Relaxed structures from a DFT study of Al at the Σ13 (431)[-111] symmetric tilt grain boundary in fcc Cu

They can include metastable forms and reference structures, such as a clean host or a free molecule. Learned potentials proposed many of the starting structures, and made any amorphous part.

A slab (1 Al and 203 Cu atoms), relaxed in r2SCAN with the first 30 atoms held:
204
Lattice="8.2576 5.2632 0 -2.0644 10.5264 0 0 0 36.46" pbc="T T F"
Cu -0.029 3.389 15.951
Cu 2.035 8.652 15.951
Cu 4.101 13.914 15.951
Cu 2.105 2.071 16.213
Cu 4.17 7.334 16.213
Cu 6.234 12.597 16.213
Cu 0.033 5.803 16.358
Cu 6.226 5.803 16.358
Cu 2.098 11.066 16.358
Cu -0.005 1.479 17.526
Cu 4.051 5.285 17.508
Cu 2.059 6.742 17.526
Cu -0.078 10.548 17.508
Cu 6.115 10.548 17.508
Cu 4.125 12.004 17.526
Cu 4.105 2.859 17.551
Cu 1.799 4.215 17.596
Cu -0.025 8.122 17.551
Cu 6.169 8.122 17.551
Cu 3.864 9.479 17.596
Cu 5.928 14.742 17.596
Cu 0.005 5.762 18.693
Cu 6.199 5.762 18.693
Cu 2.071 11.025 18.693
Cu 2.086 2.026 18.859
Cu 4.151 7.29 18.859
Cu 6.215 12.553 18.859
Cu -0.052 3.346 19.14
Cu 2.012 8.609 19.14
Cu 4.077 13.871 19.14
Cu 4.169 4.812 6.501
Cu 0.04 10.075 6.5
Cu 6.233 10.075 6.5
Cu 0.014 3.402 6.796
Cu 2.078 8.665 6.798
Cu 4.143 13.928 6.797
Cu 2.068 1.975 7.096
Cu 4.133 7.239 7.097
Cu 6.197 12.502 7.096
Cu 0.015 5.822 7.394
Cu 6.208 5.822 7.394
Cu 2.079 11.085 7.394
Cu 2.069 4.394 7.724
Cu 4.134 9.657 7.725
Cu 6.198 14.92 7.724
Cu 4.125 2.949 8.06
Cu -0.004 8.212 8.061
Cu 6.19 8.213 8.061
Cu -0.001 1.538 8.405
Cu 2.063 6.801 8.404
Cu 4.127 12.065 8.405
Cu 4.124 5.417 8.817
Cu -0.005 10.68 8.817
Cu 6.189 10.68 8.817
Cu 0.012 3.989 9.158
Cu 6.205 3.989 9.158
Cu 2.076 9.252 9.158
Cu 2.072 2.583 9.514
Cu 4.137 7.847 9.515
Cu 6.201 13.11 9.514
Cu 0.023 6.426 9.844
Cu 6.216 6.426 9.844
Cu 2.087 11.69 9.844
Cu 2.08 5.01 10.208
Cu 4.145 10.273 10.208
Cu 6.209 15.536 10.208
Cu 4.139 3.583 10.53
Cu 0.01 8.846 10.531
Cu 6.204 8.846 10.531
Cu 0.018 2.171 10.908
Cu 2.083 7.434 10.908
Cu 4.147 12.697 10.908
Cu 4.154 6.024 11.251
Cu 0.025 11.288 11.251
Cu 6.218 11.287 11.251
Cu 0.021 4.595 11.589
Cu 6.214 4.595 11.589
Cu 2.085 9.858 11.589
Cu 2.073 3.185 11.972
Cu 4.138 8.449 11.973
Cu 6.202 13.712 11.972
Cu 0.03 7.028 12.298
Cu 6.224 7.028 12.298
Cu 2.095 12.292 12.297
Cu 0.039 0.354 12.669
Cu 2.103 5.617 12.669
Cu 4.168 10.88 12.669
Cu 4.14 4.178 12.952
Cu 0.011 9.441 12.953
Cu 6.205 9.441 12.953
Cu 0.018 2.778 13.397
Cu 2.082 8.042 13.397
Cu 4.147 13.305 13.397
Cu 2.107 1.383 13.716
Cu 4.171 6.647 13.716
Cu 6.236 11.91 13.715
Cu 0.046 5.195 14.009
Cu 6.239 5.195 14.01
Cu 2.11 10.459 14.009
Cu 2.051 3.8 14.466
Cu 4.116 9.064 14.467
Cu 6.18 14.327 14.468
Cu 0.03 7.641 14.772
Cu 6.223 7.641 14.772
Cu 2.094 12.904 14.771
Cu 0.074 0.947 15.132
Cu 2.139 6.21 15.132
Cu 4.203 11.473 15.132
Cu 4.161 4.747 15.293
Cu 0.032 10.011 15.294
Cu 6.226 10.011 15.293
Cu 4.114 4.696 19.722
Cu -0.015 9.958 19.724
Cu 6.179 9.96 19.724
Cu 0.039 0.894 19.915
Cu 2.103 6.157 19.914
Cu 4.168 11.421 19.915
Cu 0 7.592 20.292
Cu 6.194 7.593 20.29
Cu 2.065 12.856 20.29
Cu 2.02 3.754 20.599
Cu 4.085 9.017 20.601
Cu 6.148 14.281 20.6
Cu 0.002 5.147 21.046
Cu 6.195 5.146 21.045
Cu 2.067 10.409 21.044
Cu 2.069 1.327 21.338
Cu 4.133 6.591 21.34
Cu 6.198 11.855 21.34
Cu -0.013 2.725 21.667
Cu 2.052 7.988 21.666
Cu 4.116 13.251 21.672
Cu 4.107 4.133 22.083
Cu -0.022 9.393 22.088
Cu 6.172 9.395 22.09
Cu 0 0.302 22.386
Cu 2.065 5.565 22.384
Cu 4.129 10.83 22.388
Cu -0.006 6.977 22.76
Cu 6.187 6.979 22.756
Cu 2.057 12.241 22.754
Cu 2.043 3.133 23.086
Cu 4.107 8.397 23.091
Cu 6.172 13.659 23.09
Cu -0.013 4.545 23.466
Cu 6.18 4.543 23.466
Cu 2.05 9.805 23.464
Cu 4.117 5.97 23.804
Cu -0.013 11.234 23.801
Cu 6.182 11.235 23.804
Cu -0.013 2.124 24.141
Cu 2.051 7.384 24.14
Cu 4.114 12.649 24.151
Cu 4.111 3.536 24.506
Cu -0.021 8.799 24.515
Cu 6.173 8.799 24.514
Cu 2.049 4.955 24.844
Cu 6.177 15.485 24.848
Cu 4.113 10.22 24.851
Cu -0.015 6.373 25.211
Cu 6.177 6.373 25.203
Cu 2.049 11.634 25.199
Cu 2.042 2.525 25.554
Cu 4.106 7.786 25.557
Cu 6.171 13.05 25.56
Cu -0.024 3.941 25.915
Cu 6.172 3.942 25.916
Cu 2.044 9.201 25.91
Cu 4.106 5.359 26.261
Cu -0.023 10.629 26.255
Cu 6.17 10.625 26.259
Cu -0.019 1.522 26.602
Cu 2.05 6.78 26.602
Cu 4.111 12.044 26.615
Cu 4.103 2.931 26.943
Cu 6.162 8.196 26.949
Cu -0.024 8.202 26.953
Cu 2.037 4.348 27.286
Cu 4.102 9.609 27.293
Cu 6.172 14.875 27.289
Cu -0.039 5.77 27.643
Cu 6.15 5.768 27.636
Cu 2.019 11.033 27.63
Cu 2.024 1.899 28.057
Cu 4.087 7.154 28.054
Cu 6.161 12.416 28.058
Cu -0.046 3.309 28.392
Cu 2.028 8.572 28.384
Cu 4.095 13.83 28.396
Cu -0.028 10.019 28.738
Cu 6.16 10.006 28.733
Cu 4.09 4.757 28.751
Cu -0.028 0.915 29.053
Cu 2.034 6.187 29.059
Cu 4.114 11.438 29.082
Cu -0.025 7.603 29.365
Cu 6.161 7.585 29.362
Al 2.047 12.878 29.479
Cu 2.026 3.769 29.668
Cu 4.109 9.01 29.656
Cu 6.177 14.289 29.654
Cu -0.006 5.175 29.96
Cu 6.197 5.16 29.956
Cu 2.078 10.423 29.965

A slab (1 Al and 203 Cu atoms), relaxed in r2SCAN with the first 30 atoms held:
204
Lattice="8.2576 5.2632 0 -2.0644 10.5264 0 0 0 36.46" pbc="T T F"
Cu -0.029 3.389 15.951
Cu 2.035 8.652 15.951
Cu 4.101 13.914 15.951
Cu 2.105 2.071 16.213
Cu 4.17 7.334 16.213
Cu 6.234 12.597 16.213
Cu 0.033 5.803 16.358
Cu 6.226 5.803 16.358
Cu 2.098 11.066 16.358
Cu -0.005 1.479 17.526
Cu 4.051 5.285 17.508
Cu 2.059 6.742 17.526
Cu -0.078 10.548 17.508
Cu 6.115 10.548 17.508
Cu 4.125 12.004 17.526
Cu 4.105 2.859 17.551
Cu 1.799 4.215 17.596
Cu -0.025 8.122 17.551
Cu 6.169 8.122 17.551
Cu 3.864 9.479 17.596
Cu 5.928 14.742 17.596
Cu 0.005 5.762 18.693
Cu 6.199 5.762 18.693
Cu 2.071 11.025 18.693
Cu 2.086 2.026 18.859
Cu 4.151 7.29 18.859
Cu 6.215 12.553 18.859
Cu -0.052 3.346 19.14
Cu 2.012 8.609 19.14
Cu 4.077 13.871 19.14
Cu 4.169 4.812 6.5
Cu 0.04 10.076 6.499
Cu 6.233 10.076 6.5
Cu 0.014 3.403 6.796
Cu 2.078 8.666 6.797
Cu 4.143 13.929 6.798
Cu 2.068 1.976 7.096
Cu 4.133 7.239 7.097
Cu 6.197 12.502 7.096
Cu 0.015 5.823 7.393
Cu 6.208 5.823 7.394
Cu 2.079 11.086 7.393
Cu 2.069 4.394 7.724
Cu 4.134 9.658 7.724
Cu 6.198 14.921 7.724
Cu 4.125 2.949 8.061
Cu -0.004 8.213 8.06
Cu 6.19 8.213 8.061
Cu -0.001 1.539 8.404
Cu 2.063 6.802 8.405
Cu 4.127 12.065 8.405
Cu 4.124 5.418 8.817
Cu -0.004 10.681 8.816
Cu 6.189 10.681 8.817
Cu 0.012 3.989 9.158
Cu 6.205 3.99 9.158
Cu 2.076 9.253 9.158
Cu 2.072 2.584 9.514
Cu 4.136 7.847 9.515
Cu 6.201 13.111 9.514
Cu 0.023 6.427 9.844
Cu 6.216 6.427 9.844
Cu 2.087 11.69 9.844
Cu 2.081 5.01 10.208
Cu 4.145 10.274 10.208
Cu 6.21 15.537 10.208
Cu 4.14 3.583 10.53
Cu 0.011 8.847 10.53
Cu 6.204 8.847 10.53
Cu 0.018 2.171 10.908
Cu 2.083 7.434 10.909
Cu 4.147 12.698 10.908
Cu 4.154 6.025 11.251
Cu 0.025 11.288 11.251
Cu 6.218 11.288 11.251
Cu 0.021 4.596 11.589
Cu 6.215 4.596 11.589
Cu 2.086 9.859 11.589
Cu 2.073 3.186 11.972
Cu 4.138 8.449 11.972
Cu 6.202 13.712 11.972
Cu 0.03 7.029 12.298
Cu 6.224 7.029 12.298
Cu 2.095 12.292 12.297
Cu 0.039 0.354 12.669
Cu 2.103 5.617 12.67
Cu 4.168 10.881 12.669
Cu 4.14 4.179 12.953
Cu 0.011 9.442 12.953
Cu 6.205 9.442 12.953
Cu 0.018 2.779 13.397
Cu 2.082 8.042 13.398
Cu 4.147 13.305 13.398
Cu 2.107 1.384 13.715
Cu 4.172 6.647 13.715
Cu 6.236 11.91 13.716
Cu 0.046 5.196 14.009
Cu 6.239 5.196 14.009
Cu 2.11 10.459 14.009
Cu 2.051 3.8 14.467
Cu 4.116 9.064 14.466
Cu 6.181 14.327 14.467
Cu 0.03 7.641 14.772
Cu 6.223 7.641 14.772
Cu 2.094 12.904 14.771
Cu 0.075 0.947 15.132
Cu 2.139 6.209 15.132
Cu 4.203 11.473 15.132
Cu 4.161 4.747 15.293
Cu 0.033 10.011 15.293
Cu 6.226 10.011 15.293
Cu 4.114 4.695 19.724
Cu -0.015 9.959 19.724
Cu 6.18 9.959 19.724
Cu 0.039 0.894 19.914
Cu 2.104 6.157 19.914
Cu 4.169 11.42 19.913
Cu 0 7.593 20.291
Cu 6.195 7.593 20.292
Cu 2.065 12.856 20.29
Cu 2.02 3.754 20.602
Cu 4.085 9.017 20.6
Cu 6.148 14.28 20.6
Cu 0.003 5.147 21.045
Cu 6.195 5.147 21.046
Cu 2.066 10.409 21.044
Cu 2.07 1.327 21.339
Cu 4.134 6.59 21.337
Cu 6.199 11.854 21.341
Cu -0.012 2.725 21.669
Cu 2.052 7.988 21.666
Cu 4.117 13.251 21.669
Cu 4.108 4.13 22.088
Cu -0.022 9.394 22.088
Cu 6.172 9.395 22.09
Cu 0.001 0.302 22.384
Cu 2.065 5.565 22.387
Cu 4.129 10.829 22.382
Cu -0.006 6.977 22.758
Cu 6.187 6.978 22.76
Cu 2.06 12.242 22.755
Cu 2.045 3.133 23.09
Cu 4.108 8.395 23.088
Cu 6.173 13.658 23.09
Cu -0.012 4.544 23.466
Cu 6.179 4.542 23.468
Cu 2.05 9.807 23.465
Cu 4.118 5.969 23.799
Cu -0.011 11.235 23.8
Cu 6.182 11.233 23.805
Cu -0.013 2.123 24.143
Cu 2.052 7.386 24.141
Cu 4.117 12.647 24.148
Cu 4.111 3.534 24.516
Cu -0.02 8.799 24.513
Cu 6.175 8.799 24.516
Cu 2.05 4.956 24.849
Cu 4.114 10.22 24.841
Cu 6.176 15.483 24.844
Cu -0.014 6.373 25.208
Cu 6.179 6.371 25.208
Cu 2.05 11.637 25.203
Cu 2.044 2.524 25.558
Cu 4.111 7.785 25.551
Cu 6.17 13.05 25.559
Cu -0.021 3.939 25.916
Cu 6.172 3.937 25.92
Cu 2.043 9.203 25.912
Cu 4.109 5.364 26.257
Cu -0.028 10.628 26.251
Cu 6.173 10.627 26.26
Cu -0.017 1.519 26.604
Cu 2.053 6.784 26.601
Cu 4.109 12.04 26.62
Cu -0.026 8.201 26.949
Cu 4.1 2.935 26.954
Cu 6.166 8.199 26.951
Cu 2.042 4.348 27.291
Cu 4.101 9.61 27.281
Cu 6.167 14.874 27.287
Cu -0.032 5.772 27.639
Cu 6.151 5.77 27.642
Cu 2.015 11.031 27.631
Cu 2.022 1.895 28.056
Cu 4.092 7.163 28.051
Cu 6.168 12.424 28.065
Cu -0.04 3.306 28.391
Cu 2.025 8.571 28.386
Cu 4.084 13.842 28.407
Cu 4.093 4.758 28.738
Cu -0.035 10.016 28.731
Cu 6.166 10.008 28.749
Cu -0.026 0.913 29.057
Cu 2.046 6.188 29.06
Al 4.151 11.479 29.195
Cu -0.019 7.603 29.366
Cu 6.164 7.59 29.361
Cu 2.02 12.86 29.374
Cu 2.034 3.769 29.653
Cu 4.103 9.017 29.668
Cu 6.167 14.289 29.659
Cu 0.008 5.174 29.956
Cu 6.194 5.175 29.964
Cu 2.065 10.427 29.965

A slab (1 Al and 203 Cu atoms), relaxed in r2SCAN with the first 30 atoms held:
204
Lattice="8.2576 5.2632 0 -2.0644 10.5264 0 0 0 36.46" pbc="T T F"
Cu -0.029 3.389 15.951
Cu 2.035 8.652 15.951
Cu 4.101 13.914 15.951
Cu 2.105 2.071 16.213
Cu 4.17 7.334 16.213
Cu 6.234 12.597 16.213
Cu 0.033 5.803 16.358
Cu 6.226 5.803 16.358
Cu 2.098 11.066 16.358
Cu -0.005 1.479 17.526
Cu 4.051 5.285 17.508
Cu 2.059 6.742 17.526
Cu -0.078 10.548 17.508
Cu 6.115 10.548 17.508
Cu 4.125 12.004 17.526
Cu 4.105 2.859 17.551
Cu 1.799 4.215 17.596
Cu -0.025 8.122 17.551
Cu 6.169 8.122 17.551
Cu 3.864 9.479 17.596
Cu 5.928 14.742 17.596
Cu 0.005 5.762 18.693
Cu 6.199 5.762 18.693
Cu 2.071 11.025 18.693
Cu 2.086 2.026 18.859
Cu 4.151 7.29 18.859
Cu 6.215 12.553 18.859
Cu -0.052 3.346 19.14
Cu 2.012 8.609 19.14
Cu 4.077 13.871 19.14
Cu 4.169 4.812 6.499
Cu 0.04 10.075 6.5
Cu 6.233 10.075 6.5
Cu 0.014 3.402 6.796
Cu 2.078 8.665 6.797
Cu 4.143 13.929 6.796
Cu 2.068 1.976 7.096
Cu 4.133 7.239 7.096
Cu 6.197 12.502 7.096
Cu 0.015 5.822 7.393
Cu 6.208 5.822 7.393
Cu 2.079 11.085 7.393
Cu 2.069 4.394 7.723
Cu 4.134 9.657 7.724
Cu 6.198 14.921 7.724
Cu 4.125 2.949 8.06
Cu -0.004 8.212 8.06
Cu 6.189 8.212 8.06
Cu -0.001 1.538 8.404
Cu 2.063 6.802 8.404
Cu 4.127 12.065 8.404
Cu 4.124 5.417 8.816
Cu -0.005 10.68 8.816
Cu 6.189 10.68 8.816
Cu 0.012 3.989 9.157
Cu 6.205 3.989 9.158
Cu 2.076 9.252 9.158
Cu 2.072 2.584 9.514
Cu 4.137 7.847 9.514
Cu 6.201 13.11 9.514
Cu 0.023 6.426 9.843
Cu 6.216 6.426 9.843
Cu 2.087 11.69 9.843
Cu 2.08 5.01 10.207
Cu 4.145 10.273 10.208
Cu 6.209 15.536 10.208
Cu 4.139 3.583 10.53
Cu 0.011 8.846 10.53
Cu 6.204 8.846 10.53
Cu 0.018 2.171 10.908
Cu 2.083 7.434 10.908
Cu 4.147 12.697 10.908
Cu 4.154 6.024 11.251
Cu 0.025 11.288 11.251
Cu 6.218 11.287 11.251
Cu 0.021 4.595 11.588
Cu 6.214 4.595 11.589
Cu 2.086 9.858 11.588
Cu 2.074 3.185 11.972
Cu 4.138 8.448 11.972
Cu 6.202 13.712 11.972
Cu 0.03 7.028 12.297
Cu 6.224 7.028 12.297
Cu 2.095 12.292 12.297
Cu 0.039 0.354 12.669
Cu 2.103 5.617 12.669
Cu 4.168 10.88 12.67
Cu 4.14 4.178 12.952
Cu 0.011 9.442 12.953
Cu 6.205 9.441 12.953
Cu 0.018 2.778 13.397
Cu 2.082 8.042 13.397
Cu 4.147 13.305 13.398
Cu 2.107 1.384 13.715
Cu 4.171 6.646 13.716
Cu 6.236 11.91 13.715
Cu 0.046 5.195 14.009
Cu 6.239 5.195 14.009
Cu 2.11 10.459 14.009
Cu 2.051 3.8 14.466
Cu 4.116 9.063 14.467
Cu 6.18 14.326 14.467
Cu 0.03 7.641 14.772
Cu 6.223 7.641 14.771
Cu 2.094 12.904 14.771
Cu 0.074 0.947 15.132
Cu 2.139 6.21 15.132
Cu 4.203 11.473 15.132
Cu 4.161 4.747 15.293
Cu 0.032 10.01 15.294
Cu 6.225 10.01 15.293
Cu 4.115 4.696 19.723
Cu -0.015 9.959 19.723
Cu 6.178 9.959 19.723
Cu 0.039 0.894 19.915
Cu 2.104 6.157 19.912
Cu 4.168 11.422 19.916
Cu 0.001 7.593 20.291
Cu 6.193 7.593 20.289
Cu 2.066 12.856 20.291
Cu 2.021 3.754 20.599
Cu 4.084 9.018 20.601
Cu 6.149 14.28 20.6
Cu 0.002 5.146 21.044
Cu 6.195 5.146 21.047
Cu 2.066 10.41 21.045
Cu 2.07 1.328 21.338
Cu 4.134 6.591 21.341
Cu 6.198 11.854 21.34
Cu -0.013 2.724 21.665
Cu 2.052 7.988 21.667
Cu 4.117 13.253 21.672
Cu 4.108 4.131 22.087
Cu -0.022 9.393 22.089
Cu 6.171 9.394 22.087
Cu 0 0.301 22.386
Cu 2.066 5.567 22.382
Cu 4.128 10.83 22.388
Cu -0.006 6.977 22.757
Cu 6.187 6.977 22.755
Cu 2.059 12.241 22.76
Cu 2.043 3.134 23.085
Cu 4.108 8.396 23.088
Cu 6.173 13.66 23.091
Cu -0.013 4.544 23.464
Cu 6.18 4.543 23.472
Cu 2.05 9.806 23.465
Cu 4.119 5.968 23.807
Cu -0.011 11.233 23.8
Cu 6.182 11.235 23.801
Cu -0.014 2.122 24.139
Cu 2.052 7.384 24.142
Cu 4.116 12.651 24.15
Cu 4.112 3.536 24.513
Cu -0.019 8.797 24.515
Cu 6.172 8.798 24.51
Cu 2.05 4.957 24.841
Cu 4.112 10.22 24.847
Cu 6.178 15.483 24.851
Cu -0.016 6.372 25.207
Cu 6.178 6.373 25.206
Cu 2.051 11.635 25.209
Cu 2.045 2.524 25.548
Cu 4.105 7.785 25.553
Cu 6.173 13.05 25.562
Cu -0.028 3.941 25.908
Cu 6.176 3.942 25.928
Cu 2.043 9.202 25.914
Cu 4.108 5.36 26.275
Cu -0.019 10.626 26.253
Cu 6.166 10.626 26.254
Cu -0.013 1.523 26.597
Cu 2.042 6.781 26.603
Cu 4.112 12.047 26.611
Cu 6.159 8.197 26.946
Cu 4.106 2.94 26.951
Cu -0.027 8.199 26.955
Cu 2.027 4.343 27.278
Cu 4.101 9.608 27.286
Cu 6.175 14.875 27.296
Cu -0.053 5.768 27.638
Cu 6.168 5.778 27.647
Cu 2.027 11.031 27.642
Cu 2.031 1.898 28.034
Cu 4.082 7.166 28.056
Cu 6.152 12.416 28.061
Cu -0.055 3.308 28.379
Cu 2.022 8.571 28.39
Cu 4.097 13.825 28.421
Cu -0.017 10.023 28.736
Cu 6.15 10.007 28.73
Al 4.103 4.773 28.848
Cu 0.014 0.932 29.055
Cu 2.018 6.179 29.064
Cu 4.101 11.432 29.061
Cu -0.029 7.595 29.363
Cu 6.163 7.59 29.369
Cu 2.019 12.832 29.374
Cu 2.004 3.741 29.661
Cu 4.101 9.021 29.658
Cu 6.205 14.286 29.657
Cu -0.022 5.166 29.957
Cu 6.282 5.173 29.979
Cu 2.07 10.415 29.97

A slab (1 Al and 204 Cu atoms), relaxed in r2SCAN with the first 30 atoms held:
205
Lattice="8.2576 5.2632 0 -2.0644 10.5264 0 0 0 36.46" pbc="T T F"
Cu -0.029 3.389 15.951
Cu 2.035 8.652 15.951
Cu 4.101 13.914 15.951
Cu 2.105 2.071 16.213
Cu 4.17 7.334 16.213
Cu 6.234 12.597 16.213
Cu 0.033 5.803 16.358
Cu 6.226 5.803 16.358
Cu 2.098 11.066 16.358
Cu -0.005 1.479 17.526
Cu 4.051 5.285 17.508
Cu 2.059 6.742 17.526
Cu -0.078 10.548 17.508
Cu 6.115 10.548 17.508
Cu 4.125 12.004 17.526
Cu 4.105 2.859 17.551
Cu 1.799 4.215 17.596
Cu -0.025 8.122 17.551
Cu 6.169 8.122 17.551
Cu 3.864 9.479 17.596
Cu 5.928 14.742 17.596
Cu 0.005 5.762 18.693
Cu 6.199 5.762 18.693
Cu 2.071 11.025 18.693
Cu 2.086 2.026 18.859
Cu 4.151 7.29 18.859
Cu 6.215 12.553 18.859
Cu -0.052 3.346 19.14
Cu 2.012 8.609 19.14
Cu 4.077 13.871 19.14
Al 4.178 11.485 6.111
Cu 4.178 4.802 6.482
Cu 0.027 10.074 6.495
Cu 6.221 10.093 6.453
Cu 0.009 3.411 6.792
Cu 2.081 8.676 6.784
Cu 4.143 13.903 6.758
Cu 6.228 12.533 7.035
Cu 2.057 1.975 7.092
Cu 4.137 7.217 7.091
Cu 0.019 5.825 7.389
Cu 6.209 5.814 7.39
Cu 2.075 11.091 7.361
Cu 2.071 4.399 7.712
Cu 4.13 9.619 7.726
Cu 6.195 14.928 7.726
Cu 4.118 2.95 8.054
Cu 0.007 8.218 8.061
Cu 6.195 8.218 8.052
Cu -0.008 1.542 8.4
Cu 2.069 6.811 8.4
Cu 4.118 12.101 8.524
Cu 4.126 5.407 8.805
Cu -0.005 10.681 8.815
Cu 6.198 10.688 8.818
Cu 0.009 3.994 9.146
Cu 6.21 4.003 9.159
Cu 2.073 9.251 9.168
Cu 2.071 2.584 9.507
Cu 4.139 7.837 9.513
Cu 6.21 13.117 9.503
Cu 0.024 6.43 9.838
Cu 6.215 6.428 9.842
Cu 2.069 11.681 9.856
Cu 2.082 5.01 10.199
Cu 4.145 10.264 10.209
Cu 6.209 15.542 10.208
Cu 4.144 3.578 10.524
Cu 0.01 8.849 10.534
Cu 6.205 8.847 10.526
Cu 0.018 2.175 10.901
Cu 2.084 7.431 10.909
Cu 4.149 12.71 10.944
Cu 4.154 6.016 11.244
Cu 0.019 11.287 11.255
Cu 6.22 11.291 11.256
Cu 0.021 4.597 11.579
Cu 6.217 4.598 11.595
Cu 2.084 9.854 11.598
Cu 2.074 3.186 11.967
Cu 4.138 8.444 11.97
Cu 6.205 13.714 11.969
Cu 0.03 7.03 12.294
Cu 6.224 7.029 12.294
Cu 2.093 12.29 12.3
Cu 0.038 0.357 12.668
Cu 2.103 5.615 12.667
Cu 4.167 10.877 12.666
Cu 4.141 4.174 12.95
Cu 0.011 9.441 12.956
Cu 6.206 9.441 12.951
Cu 0.017 2.781 13.394
Cu 2.082 8.038 13.399
Cu 4.148 13.308 13.414
Cu 2.106 1.385 13.716
Cu 4.171 6.643 13.708
Cu 6.236 11.912 13.72
Cu 0.045 5.197 14.003
Cu 6.24 5.198 14.01
Cu 2.109 10.457 14.012
Cu 2.051 3.8 14.463
Cu 4.117 9.061 14.464
Cu 6.182 14.329 14.465
Cu 0.03 7.641 14.772
Cu 6.223 7.641 14.771
Cu 2.093 12.903 14.772
Cu 0.073 0.948 15.131
Cu 2.14 6.209 15.132
Cu 4.203 11.469 15.131
Cu 4.161 4.748 15.292
Cu 0.031 10.011 15.296
Cu 6.227 10.009 15.292
Cu 4.114 4.695 19.724
Cu -0.016 9.956 19.723
Cu 6.178 9.957 19.723
Cu 0.039 0.893 19.914
Cu 2.103 6.157 19.915
Cu 4.168 11.419 19.912
Cu 0.001 7.591 20.293
Cu 6.194 7.591 20.293
Cu 2.065 12.855 20.291
Cu 2.019 3.753 20.602
Cu 4.084 9.016 20.6
Cu 6.149 14.279 20.602
Cu 0.002 5.146 21.045
Cu 6.195 5.146 21.044
Cu 2.066 10.409 21.044
Cu 2.07 1.326 21.338
Cu 4.134 6.59 21.338
Cu 6.199 11.853 21.339
Cu -0.012 2.723 21.666
Cu 2.052 7.987 21.667
Cu 4.117 13.249 21.666
Cu 4.107 4.129 22.088
Cu -0.022 9.393 22.088
Cu 6.172 9.393 22.087
Cu 0 0.301 22.385
Cu 2.065 5.564 22.385
Cu 4.129 10.827 22.384
Cu -0.006 6.977 22.759
Cu 6.187 6.977 22.759
Cu 2.058 12.239 22.758
Cu 2.043 3.132 23.089
Cu 4.107 8.395 23.088
Cu 6.172 13.659 23.09
Cu -0.014 4.543 23.464
Cu 6.179 4.543 23.464
Cu 2.05 9.806 23.465
Cu 4.118 5.969 23.799
Cu -0.012 11.233 23.801
Cu 6.182 11.233 23.8
Cu -0.014 2.122 24.142
Cu 2.051 7.385 24.142
Cu 4.115 12.648 24.141
Cu 4.109 3.534 24.514
Cu -0.02 8.798 24.514
Cu 6.173 8.798 24.514
Cu 2.048 4.956 24.848
Cu 4.112 10.219 24.846
Cu 6.176 15.483 24.848
Cu -0.016 6.371 25.208
Cu 6.178 6.371 25.208
Cu 2.049 11.634 25.207
Cu 2.042 2.522 25.556
Cu 4.106 7.785 25.555
Cu 6.171 13.049 25.556
Cu -0.023 3.939 25.913
Cu 6.17 3.939 25.913
Cu 2.04 9.202 25.914
Cu 4.105 5.362 26.255
Cu -0.024 10.626 26.256
Cu 6.17 10.626 26.256
Cu -0.017 1.519 26.604
Cu 2.047 6.782 26.604
Cu 4.112 12.045 26.603
Cu 4.101 2.933 26.951
Cu -0.029 8.197 26.951
Cu 6.165 8.197 26.951
Cu 2.039 4.343 27.289
Cu 4.103 9.607 27.287
Cu 6.168 14.87 27.288
Cu -0.042 5.767 27.64
Cu 6.151 5.767 27.64
Cu 2.022 11.029 27.64
Cu 2.026 1.89 28.055
Cu 4.09 7.153 28.055
Cu 6.154 12.417 28.055
Cu -0.04 3.303 28.39
Cu 2.024 8.565 28.391
Cu 4.089 13.829 28.39
Cu 4.097 4.746 28.733
Cu -0.032 10.009 28.735
Cu 6.161 10.01 28.733
Cu -0.024 0.911 29.056
Cu 2.04 6.174 29.056
Cu 4.104 11.437 29.054
Cu -0.032 7.589 29.363
Cu 6.162 7.59 29.362
Cu 2.033 12.852 29.362
Cu 2.039 3.756 29.654
Cu 4.104 9.02 29.652
Cu 6.169 14.283 29.653
Cu 0.003 5.161 29.957
Cu 6.197 5.161 29.956
Cu 2.068 10.425 29.957
